Relaxed structures: Fm-3m HfO2(110) on Immm CsS(101)

2 cells of HfO2(110) on 1 of CsS(101), with [1-12] along [11-1]; the film is strained by +2.9% and +1.8% in the plane and −2.1% along its normal. The learned potential PET-MAD placed the film on the substrate, for up to three pairs of terminations. DFT then relaxed up to 6 Å on each side of the interface, with the rest of the substrate held and the rest of the film rigid, and the same atoms of each slab alone.

The interface (10 Cs, 22 Hf, 44 O and 10 S atoms), relaxed in r2SCAN+rVV10:
86
Lattice="6.3054 0 0 -2.0436 5.9651 0 0 0 51.84" pbc="T T F"
Cs -0.369 4.771 6.567
S 1.467 2.15 7.686
S 2.705 3.867 7.671
Cs 4.609 1.216 8.838
Cs 1.7 3.295 10.934
S 3.603 0.637 12.117
S 4.827 2.35 12.117
Cs -1.615 5.659 13.292
Cs 3.785 1.801 15.386
S 0.61 0.858 16.561
S 3.648 5.11 16.561
Cs 0.473 4.167 17.736
Cs 5.873 0.309 19.829
S -0.569 3.618 21.005
S 0.655 5.331 21.005
Cs 2.59 2.656 21.791
Cs -0.17 4.645 24.48
Cs 4.884 1.022 24.998
S 1.763 1.972 25.034
S 2.974 3.676 25.031
O -0.286 5.038 27.414
O 5.88 0.267 27.504
O 3.716 1.909 27.567
O 1.677 3.297 27.702
Hf 1.526 1.183 27.772
Hf 3.519 4.131 27.752
Hf 0.469 4.214 29.126
Hf 4.712 1.155 29.172
O 0.325 1.989 29.311
O 4.661 3.604 29.28
O 2.48 5.024 29.327
O 2.488 0.522 29.379
O 4.003 1.795 31.034
O 6.04 0.21 31.137
O 1.883 3.184 31.127
O -0.23 4.716 31.071
Hf 1.59 1.114 31.171
Hf 3.758 4.083 31.161
O 2.66 0.4 32.852
Hf 4.757 1.154 32.852
O 0.547 1.909 32.853
O 4.791 3.382 32.852
Hf 0.582 4.137 32.852
O 2.678 4.892 32.853
O 5.813 0.4 34.596
Hf 1.604 1.154 34.596
O 3.7 1.909 34.596
O 1.639 3.382 34.596
Hf 3.735 4.137 34.596
O -0.475 4.892 34.596
O 2.66 0.4 36.339
Hf 4.757 1.154 36.339
O 0.547 1.909 36.34
O 4.791 3.382 36.339
Hf 0.582 4.137 36.339
O 2.678 4.892 36.34
O 5.813 0.4 38.083
Hf 1.604 1.154 38.083
O 3.7 1.909 38.083
O 1.639 3.382 38.083
Hf 3.735 4.137 38.083
O -0.475 4.892 38.083
O 2.66 0.4 39.826
Hf 4.757 1.154 39.826
O 0.547 1.909 39.827
O 4.791 3.382 39.826
Hf 0.582 4.137 39.826
O 2.678 4.892 39.827
O 6.089 0.192 41.492
Hf 1.618 1.118 41.462
O 1.914 3.174 41.492
Hf 3.749 4.1 41.462
O 3.985 1.733 41.667
O -0.189 4.716 41.667
O 2.268 0.691 43.406
O 4.399 3.674 43.406
O 0.124 2.213 43.468
O 2.255 5.195 43.468
Hf 4.449 1.379 43.703
Hf 0.274 4.362 43.703
Hf 1.245 1.412 44.944
Hf 3.376 4.394 44.944
O 3.381 2.15 45.221
O -0.794 5.132 45.221
O 5.593 0.557 45.265
O 1.419 3.54 45.265

The strained slab of Fm-3m HfO2(110) alone (22 Hf and 44 O atoms), relaxed in r2SCAN+rVV10:
66
Lattice="6.3054 0 0 -2.0436 5.9651 0 0 0 32" pbc="T T F"
O 5.588 0.568 7.098
O 3.372 2.154 7.143
O 1.413 3.55 7.098
O -0.803 5.136 7.143
Hf 1.25 1.415 7.417
Hf 3.381 4.397 7.417
Hf 4.454 1.378 8.651
Hf 0.279 4.361 8.651
O 2.292 0.673 8.936
O 0.149 2.2 8.905
O 4.423 3.656 8.936
O 2.28 5.183 8.905
O 3.97 1.731 10.686
O -0.205 4.714 10.686
O 6.087 0.204 10.853
Hf 1.626 1.133 10.87
O 1.913 3.187 10.853
Hf 3.757 4.116 10.87
O 2.662 0.403 12.514
Hf 4.758 1.158 12.514
O 0.549 1.913 12.515
O 4.793 3.386 12.514
Hf 0.584 4.14 12.514
O 2.68 4.895 12.515
O 5.815 0.403 14.258
Hf 1.605 1.158 14.258
O 3.701 1.913 14.259
O 1.64 3.386 14.258
Hf 3.736 4.14 14.258
O -0.473 4.895 14.259
O 2.662 0.403 16.002
Hf 4.758 1.158 16.002
O 0.549 1.913 16.002
O 4.793 3.386 16.002
Hf 0.584 4.14 16.002
O 2.68 4.895 16.002
O 5.815 0.403 17.745
Hf 1.605 1.158 17.745
O 3.701 1.913 17.746
O 1.64 3.386 17.745
Hf 3.736 4.14 17.745
O -0.473 4.895 17.746
O 2.662 0.403 19.489
Hf 4.758 1.158 19.489
O 0.549 1.913 19.489
O 4.793 3.386 19.489
Hf 0.584 4.14 19.489
O 2.68 4.895 19.489
Hf 1.619 1.121 21.124
Hf 3.75 4.104 21.124
O 6.09 0.195 21.154
O 1.916 3.178 21.154
O 3.987 1.736 21.329
O -0.188 4.719 21.329
O 2.269 0.695 23.068
O 0.125 2.216 23.13
O 4.4 3.677 23.068
O 2.256 5.199 23.13
Hf 4.45 1.383 23.366
Hf 0.276 4.365 23.366
Hf 1.247 1.415 24.606
Hf 3.378 4.398 24.606
O 5.595 0.561 24.927
O 3.382 2.153 24.883
O 1.42 3.543 24.927
O -0.792 5.136 24.883
